Relaxed point defects in Y2Sr5Pd17 (Cmm2)

Each is one defect in a periodic cell, named by the atoms that it adds and removes. Nearby atoms may have rearranged, and its site needn't be the most stable one. Unless it was free, the lattice is the bulk crystal's, which may come from another functional.

One Pd vacancy (Pd33Sr10Y4), relaxed in r2SCAN:
47
Lattice="0 10.9392 0 5.498 5.4696 7.7495 0 -21.8783 -15.499" pbc="T T T"
Sr 0 -16.409 -15.464
Pd 0 -12.306 -12.575
Pd 0 -9.573 -12.575
Pd 0 -15.071 -12.525
Pd 0 -6.807 -12.525
Sr 2.791 -13.631 -11.548
Sr 2.791 -8.248 -11.548
Pd 1.409 -10.939 -10.654
Pd 1.359 -5.47 -10.612
Sr 0 -8.431 -9.46
Sr 0 -2.508 -9.46
Pd 2.721 -12.278 -8.601
Pd 2.721 -9.6 -8.601
Pd 2.714 -6.815 -8.623
Pd 2.714 -4.124 -8.623
Sr 0 -5.47 -7.6
Pd 0 0 -7.554
Pd 1.386 -8.193 -6.664
Pd 1.386 -2.746 -6.664
Pd 4.087 -8.251 -6.643
Pd 4.087 -2.688 -6.643
Y 3.254 -5.47 -6.099
Y 2.377 0 -5.99
Pd 0 -4.128 -4.751
Pd 0 -1.351 -4.829
Pd 0 1.351 -4.829
Pd 0 4.128 -4.751
Sr 2.707 -2.778 -3.799
Sr 2.707 2.778 -3.799
Pd 4.089 -5.47 -2.905
Pd 1.457 0 -2.948
Pd 4.139 0 -2.862
Pd 1.366 5.47 -2.83
Sr 0 2.334 -1.583
Sr 0 8.605 -1.583
Pd 2.783 -1.346 -0.873
Pd 2.783 1.346 -0.873
Pd 2.777 4.131 -0.852
Pd 2.777 6.808 -0.852
Pd 4.112 2.723 1.086
Pd 1.411 2.781 1.107
Pd 1.411 8.158 1.107
Pd 4.112 8.216 1.086
Y 2.244 10.939 1.65
Y 3.121 5.47 1.759
Pd 4.04 5.47 4.801
Pd 4.132 10.939 4.92
